Relaxed structures: Cu6Sn5 with Au on 6 of 12 Cu sites and Zn on 5 of 10 Sn sites

The cell and atoms relaxed within their starting symmetry. The learned potential PET-MAD chose the sites of any additives.

The crystal (Au6Cu6Sn5Zn5), relaxed in r2SCAN:
22
Lattice="6.6755 0.2208 0.1462 2.8239 6.131 0.0669 1.5087 0.8824 9.8048" pbc="T T T"
Au 0.059 0.029 0.099
Zn 5.233 4.761 0.552
Cu 2.136 1.24 1.052
Sn 8.353 4.105 1.627
Au 4.205 2.722 1.941
Cu 3.889 5.438 2.527
Zn 6.486 1.647 2.679
Cu 6.132 4.086 3.056
Sn 3.128 0.653 3.45
Au 8.248 5.333 4.131
Sn 4.08 3.986 4.73
Cu 7.36 0.748 5.013
Zn 6.96 3.29 5.34
Au 2.659 1.884 5.878
Sn 7.83 6.607 6.521
Cu 4.874 3.097 7.032
Zn 4.611 5.664 7.284
Cu 7.12 1.841 7.43
Au 6.81 4.453 7.981
Sn 2.674 2.982 8.474
Au 8.939 5.976 9.001
Zn 5.727 2.463 9.431
